Relaxed crystal structures

EuIr4In2Ge4 (I-42m), relaxed in r2SCAN:
{"group": "I-42m", "cell": {"a": 6.941, "c": 8.714}, "sites": [["Eu", "2a", 0, 0, 0], ["Ir", "8i", 0.1592, 0.1592, 0.3978], ["In", "4c", 0, 0.5, 0], ["Ge", "8i", 0.1817, 0.1817, 0.694]]}

MnIrBr6 (R-3), relaxed in r2SCAN:
{"group": "R-3", "cell": {"a": 6.399, "c": 17.386}, "sites": [["Mn", "3a", 0, 0, 0], ["Ir", "3b", 0, 0, 0.5], ["Br", "18f", 0.0166, 0.343, 0.248]]}
